Relaxed point defects in Ni3P (I-4)

Each is one defect in a periodic cell, named by the atoms that it adds and removes. Nearby atoms may have rearranged, and its site needn't be the most stable one. Unless it was free, the lattice is the bulk crystal's, which may come from another functional.

One interstitial He atom (HeNi24P8), relaxed in r2SCAN with the lattice free:
33
Lattice="4.4415 -4.4374 2.2007 0.0014 8.8773 0.0026 0.0052 17.7568 8.8081" pbc="T T T"
Ni 0.688 0.985 1.068
Ni 1.984 -1.501 1.189
P 2.534 0.42 2.121
Ni 1.177 4.201 2.109
Ni 4.178 -1.201 2.328
P 0.387 6.353 2.281
Ni 1.531 10.89 3.218
Ni 3.74 3.467 3.256
Ni 0.959 8.196 3.343
Ni 2.413 5.993 3.387
Ni 3.208 9.118 4.281
P 1.892 12.914 4.311
P 4.023 6.969 4.487
Ni 0.229 14.492 4.498
Ni 0.786 9.976 5.265
Ni 2.902 11.312 5.408
Ni 3.429 5.131 5.53
Ni 1.918 7.374 5.515
P 2.507 9.277 6.527
Ni 1.189 13.014 6.481
Ni 4.137 7.666 6.684
P 0.406 15.198 6.675
Ni 3.572 12.178 7.478
Ni 2.497 14.755 7.71
Ni 1.434 19.664 7.695
Ni 1.118 16.909 7.922
Ni 3.24 18.034 8.72
P 1.882 21.764 8.74
He 4.422 13.293 8.783
P 3.999 15.847 8.875
Ni 0.271 23.407 8.92
Ni 2.95 20.255 9.896
Ni 3.336 14.128 10.144
